Relaxed point defects in GaGe2Sb (I-42d)

Each is one defect in a periodic cell, named by the atoms that it adds and removes. Nearby atoms may have rearranged, and its site needn't be the most stable one. Unless it was free, the lattice is the bulk crystal's, which may come from another functional.

Sn in place of one Sb atom (Ga32Ge64Sb31Sn, charge -1), relaxed in r2SCAN+rVV10:
128
Lattice="11.7882 11.7882 0 -11.7882 11.7882 0 0 11.7882 11.8338" pbc="T T T"
Sb -2.945 2.948 0.003
Sb -8.84 8.842 0.004
Ga -5.899 11.793 0.004
Ga 5.901 11.799 0.001
Sb -8.846 14.724 0.011
Sb 2.953 14.735 0
Sb -2.937 20.627 0.009
Ga -0.005 23.585 0.016
Ge -1.287 4.425 1.461
Ge -4.595 7.369 1.489
Ge 1.299 7.363 1.488
Ge -7.193 10.319 1.474
Ge -1.289 10.313 1.462
Ge 4.601 10.307 1.463
Ge -10.503 13.26 1.511
Ge -4.6 13.259 1.488
Ge 1.298 13.257 1.483
Ge 7.189 13.258 1.49
Ge -7.191 16.203 1.47
Ge -1.296 16.204 1.467
Ge 4.599 16.209 1.468
Ge -4.598 19.151 1.489
Ge 1.288 19.15 1.484
Ge -1.294 22.097 1.488
Ga 0.001 8.849 2.955
Ga -5.894 8.852 2.958
Ga 5.897 8.852 2.96
Sb -2.949 11.78 2.956
Sb 2.95 11.786 2.956
Sb 8.842 11.803 2.963
Ga -5.899 14.738 2.964
Ga 0.006 14.745 2.956
Ga 5.896 14.748 2.957
Ga 11.752 14.744 2.972
Sb -8.849 17.671 2.965
Sb -2.945 17.682 2.964
Sb 2.946 17.685 2.955
Sb 8.84 17.678 2.956
Ga 0.032 20.642 2.97
Sb 2.935 23.557 2.969
Ge -1.471 7.54 4.438
Ge -4.421 10.133 4.441
Ge 1.477 10.132 4.433
Ge -7.382 13.436 4.44
Ge -1.473 13.436 4.432
Ge 4.422 13.438 4.438
Ge -10.318 16.009 4.443
Ge -4.424 16.028 4.437
Ge 1.474 16.034 4.437
Ge 7.366 16.028 4.442
Ge -7.367 19.327 4.436
Ge -1.476 19.349 4.438
Ge 4.42 19.334 4.441
Ge -4.413 21.921 4.434
Ge 1.451 21.942 4.465
Ge -1.456 25.198 4.46
Ga -2.944 8.851 5.917
Ga 2.95 8.852 5.915
Sb 0.005 11.785 5.916
Ga -2.947 14.745 5.914
Ga 2.947 14.748 5.916
Ga 8.854 14.743 5.891
Sb -5.889 17.683 5.927
Sb 0.003 17.691 5.917
Sb 5.898 17.683 5.91
Ga 2.939 20.645 5.894
Ga -2.945 20.656 5.938
Sb -5.884 23.577 5.917
Sn 0.002 23.579 5.919
Sb 5.891 23.575 5.92
Ga 2.942 26.524 5.946
Sb 0.004 29.464 5.92
Ge -1.649 10.314 7.408
Ge -4.243 13.259 7.386
Ge 1.653 13.259 7.387
Ge -7.542 16.21 7.402
Ge -1.648 16.208 7.401
Ge 4.248 16.208 7.404
Ge -10.135 19.154 7.384
Ge -4.238 19.157 7.383
Ge 1.656 19.162 7.387
Ge 7.548 19.15 7.386
Ge -7.542 22.104 7.403
Ge -1.625 22.121 7.379
Ge 4.232 22.099 7.406
Ge -4.224 25.046 7.381
Ge 1.631 25.024 7.365
Ge -1.648 27.983 7.405
Ga -2.945 11.799 8.879
Ga 2.949 11.797 8.878
Sb -0.004 14.733 8.877
Ga -8.839 17.693 8.877
Ga -2.943 17.694 8.873
Ga 2.947 17.691 8.871
Ga 8.847 17.685 8.871
Sb -5.894 20.63 8.877
Sb -0.016 20.635 8.866
Sb 5.89 20.626 8.873
Ga -2.945 23.551 8.862
Ga 2.951 23.619 8.864
Sb -5.89 26.514 8.87
Sb 0.017 26.514 8.867
Sb 5.893 26.522 8.877
Sb 0.001 32.416 8.879
Ge -1.465 18.977 10.348
Ge 1.478 22.284 10.334
Ge -1.475 24.861 10.333
Ge -1.472 13.079 10.36
Ge -4.418 16.386 10.352
Ge 1.476 16.383 10.357
Ge -7.368 18.979 10.354
Ge 4.421 18.972 10.354
Ge -10.317 22.285 10.361
Ge -4.425 22.286 10.36
Ge 7.37 22.272 10.356
Ge -7.366 24.87 10.357
Ge 4.429 24.864 10.36
Ge -4.419 28.168 10.353
Ge 1.47 28.171 10.351
Ge -1.473 30.759 10.354
Ga -5.892 17.696 11.832
Ga -0.001 17.698 11.828
Ga 5.894 17.687 11.833
Sb -2.942 20.628 11.832
Sb 2.943 20.63 11.827
Ga 0.003 23.587 11.818
Sb -2.939 26.512 11.829
Ga 0.004 29.475 11.83

One interstitial H atom (Ga8Ge16HSb8), relaxed in r2SCAN+rVV10 with the lattice free:
33
Lattice="5.9272 5.9291 0.0008 -5.9161 -0.0095 11.9141 23.7 0.0058 -23.8106" pbc="T T T"
Sb 20.791 0.027 -20.775
Ga 23.727 2.969 -20.769
Ge 22.257 1.678 -19.278
Ge 25.204 4.304 -19.317
Ga 20.753 2.999 -17.839
Ge 19.43 1.511 -16.377
Ge 22.045 4.519 -16.389
Sb 17.787 2.981 -14.86
Ge 16.319 1.33 -13.367
Ge 19.296 4.651 -13.417
Ga 17.794 0.046 -11.873
Sb 14.823 2.976 -11.895
Sb 20.72 3.061 -11.83
Ga 18.005 5.712 -11.644
Ge 13.222 1.512 -10.33
Ge 16.442 4.395 -10.323
Ga 11.864 3 -8.899
Ge 10.375 1.697 -7.437
Ge 13.356 4.295 -7.416
Sb 11.859 0.043 -5.963
Sb 5.954 0.019 -5.918
Ge 7.61 1.509 -4.452
Ge 10.232 4.446 -4.459
Ga 8.927 0.054 -2.961
Ge 4.21 1.587 -1.727
Ge 7.421 4.664 -1.437
H 5.245 0.932 -0.681
Ge 1.312 1.505 1.522
Ge 4.672 4.492 1.525
Sb 2.978 0.028 3.007
Ga 2.984 2.982 5.971
Sb 0.057 3.075 8.881
Ga 2.917 5.87 8.874

One interstitial F atom (FGa16Ge32Sb16), relaxed in r2SCAN+rVV10 with the lattice free:
65
Lattice="-11.7957 0.0001 0.0035 0.0001 -11.7891 -0.0001 -0.0035 0.0001 11.8447" pbc="T T T"
Sb -2.957 -8.839 0.001
Ga -5.915 -5.901 0.002
Ga -0.028 -5.91 0.013
Sb -2.962 -2.949 0.001
Ga -5.917 -0.022 0.009
Ge -10.502 -10.321 1.443
Ge -4.616 -10.315 1.464
Ge -7.218 -7.371 1.488
Ge -1.291 -7.404 1.51
Ge -10.512 -4.417 1.467
Ge -4.614 -4.423 1.483
Ge -7.239 -1.458 1.499
Ge -1.311 -1.467 1.482
Ga -5.917 -2.939 2.945
Sb -8.883 -11.769 2.985
Ga -11.762 -8.906 3.013
Ga -5.894 -8.842 2.961
Sb -8.859 -5.866 2.959
Sb -2.955 -5.896 2.952
Ga -0.012 -2.954 2.96
Sb -2.984 -0.003 2.959
F -10.337 -10.338 4.445
Ge -7.347 -10.148 4.438
Ge -1.533 -10.147 4.443
Ge -10.34 -7.491 4.442
Ge -4.441 -7.524 4.441
Ge -7.377 -4.232 4.444
Ge -1.506 -4.232 4.438
Ge -10.339 -1.665 4.443
Ge -4.441 -1.663 4.441
Sb -11.794 -11.769 5.9
Ga -8.92 -8.91 5.868
Ga -2.986 -8.842 5.92
Sb -5.928 -5.897 5.93
Sb -0.023 -5.866 5.922
Ga -8.87 -2.954 5.922
Ga -2.965 -2.938 5.936
Sb -5.898 -0.003 5.923
Ge -10.176 -10.321 7.444
Ge -4.265 -10.314 7.417
Ge -7.593 -7.406 7.369
Ge -1.664 -7.371 7.394
Ge -10.165 -4.417 7.418
Ge -4.268 -4.424 7.398
Ge -7.572 -1.467 7.401
Ge -1.644 -1.457 7.382
Sb -5.926 -8.839 8.88
Sb -0.023 -8.841 8.899
Ga -8.854 -5.911 8.868
Ga -2.968 -5.901 8.88
Sb -5.92 -2.949 8.88
Sb -0.03 -2.95 8.881
Ga -8.868 -0.001 8.903
Ga -2.965 -0.021 8.872
Ge -7.378 -10.496 10.368
Ge -1.508 -10.496 10.359
Ge -10.341 -7.179 10.365
Ge -4.443 -7.201 10.363
Ge -7.394 -4.607 10.358
Ge -1.492 -4.606 10.368
Ge -10.341 -1.316 10.365
Ge -4.443 -1.299 10.363
Sb -8.863 -8.841 11.828
Sb -8.855 -2.95 11.845
Ga -0.017 -0.001 11.824

One interstitial O atom (Ga16Ge32OSb16), relaxed in r2SCAN+rVV10 with the lattice free:
65
Lattice="-11.8218 -0.035 -0.0335 -0.035 -11.8139 -0.0272 0.0338 0.0274 11.8744" pbc="T T T"
Sb -2.853 -8.749 -0.012
O -4.62 -11.463 0.541
Ge -10.553 -10.365 1.423
Ge -7.233 -7.4 1.419
Ge -10.518 -4.463 1.429
Ge -4.61 -4.433 1.439
Ge -7.275 -1.554 1.443
Ge -1.229 -7.315 1.495
Ge -1.318 -1.468 1.462
Ge -4.32 -10.159 1.675
Ga -11.79 -8.869 2.938
Ga -5.982 -8.868 2.938
Sb -8.847 -5.908 2.922
Sb -2.952 -5.892 2.938
Ga -0.012 -2.954 2.929
Ga -5.881 -2.945 2.927
Sb -8.873 -0.033 2.931
Sb -2.81 -11.785 3.093
Ge -7.419 -10.211 4.406
Ge -10.31 -7.564 4.411
Ge -4.426 -7.594 4.38
Ge -7.355 -4.259 4.41
Ge -1.47 -4.247 4.433
Ge -10.354 -1.69 4.393
Ge -4.4 -1.64 4.426
Ge -1.374 -10.128 4.531
Ga -8.856 -8.881 5.899
Ga -2.946 -8.839 5.918
Sb -5.894 -5.956 5.863
Sb -11.809 -5.927 5.886
Ga -8.863 -2.972 5.875
Ga -2.937 -2.945 5.917
Sb -5.882 -0.013 5.922
Sb -11.748 -0.044 5.955
Ge -4.228 -4.5 7.321
Ge -10.153 -10.361 7.381
Ge -4.26 -10.335 7.371
Ge -7.538 -7.409 7.378
Ge -1.64 -7.368 7.406
Ge -10.156 -4.447 7.369
Ge -7.562 -1.5 7.366
Ge -1.638 -1.467 7.424
Sb -5.93 -3.089 8.749
Ga -8.873 -5.945 8.845
Sb -5.882 -8.859 8.881
Sb -0.016 -8.879 8.887
Ga -2.924 -5.886 8.886
Sb -11.804 -2.974 8.866
Ga -8.833 -0.017 8.875
Ga -2.968 -0.006 8.903
Ge -4.511 -1.432 10.193
Ge -7.434 -10.48 10.308
Ge -10.367 -7.23 10.318
Ge -7.393 -4.652 10.334
Ge -10.325 -1.313 10.345
Ge -1.518 -10.516 10.376
Ge -4.4 -7.187 10.362
Ge -1.479 -4.56 10.392
Ga -6.07 -0.228 11.628
Ga -0.002 -11.784 11.844
Sb -8.876 -8.846 11.821
Ga -11.78 -5.875 11.811
Ga -5.882 -5.891 11.833
Sb -8.857 -2.983 11.817
Sb -2.975 -2.886 11.83

One interstitial N atom (Ga16Ge32NSb16), relaxed in r2SCAN+rVV10 with the lattice free:
65
Lattice="-11.9394 0.0335 0.0344 0.0333 -11.7334 0.0383 -0.0343 -0.0386 11.7916" pbc="T T T"
Sb -2.958 -8.789 0.052
Ga -0.136 -5.609 0.27
Ge -7.158 -1.394 1.43
Ge -1.476 -1.388 1.413
Ge -4.616 -10.237 1.525
Ge -7.182 -7.415 1.466
Ge -1.335 -7.338 1.544
Ge -4.657 -4.403 1.499
Ge -10.597 -10.261 1.551
N -11.574 -4.323 1.602
Ge -9.878 -3.844 2.054
Ga -0.539 -3.171 2.741
Sb -8.981 -0.12 2.888
Sb -2.994 -11.692 3.02
Ga -6.009 -8.891 3.015
Ga -0.014 -8.841 2.989
Sb -8.736 -6.001 3.048
Sb -3.083 -5.956 3.011
Ga -5.983 -2.94 2.967
Ge -10.391 -2.137 3.95
Ge -4.503 -1.642 4.438
Ge -7.556 -10.158 4.467
Ge -1.43 -10.145 4.535
Ge -4.521 -7.619 4.502
Ge -10.434 -7.513 4.461
Ge -7.347 -4.314 4.523
Ge -1.688 -4.301 4.536
Ga -8.995 -3.006 5.806
Sb -11.841 -0.093 5.834
Ga -2.96 -8.85 5.947
Sb -0.015 -5.889 5.883
Sb -6.029 -0.011 5.894
Ga -9.002 -8.828 5.975
Sb -5.918 -5.931 6.006
Ga -3.046 -2.892 5.986
Ge -7.766 -1.461 7.306
Ge -1.641 -1.406 7.342
Ge -4.329 -10.285 7.412
Ge -7.675 -7.352 7.435
Ge -1.668 -7.338 7.399
Ge -10.298 -4.388 7.396
Ge -4.317 -4.389 7.433
Ge -10.38 -10.224 7.461
Sb -0.046 -2.954 8.827
Sb -6.058 -2.925 8.78
Ga -9.008 -11.708 8.868
Ga -2.967 -11.738 8.862
Sb -5.999 -8.823 8.889
Ga -9.027 -5.882 8.906
Ga -2.992 -5.871 8.863
Sb -0.008 -8.71 8.973
Ge -4.558 -1.279 10.239
Ge -4.465 -7.195 10.33
Ge -7.42 -4.625 10.272
Ge -1.546 -4.57 10.331
Ge -10.473 -1.303 10.336
Ge -7.503 -10.454 10.361
Ge -1.49 -10.45 10.355
Ge -10.518 -6.972 10.568
Sb -8.782 -2.879 11.691
Sb -3.12 -2.934 11.732
Ga -5.924 -11.685 11.793
Sb -9.004 -8.799 11.841
Ga -5.961 -5.913 11.795
Ga -0.035 -0.045 11.778
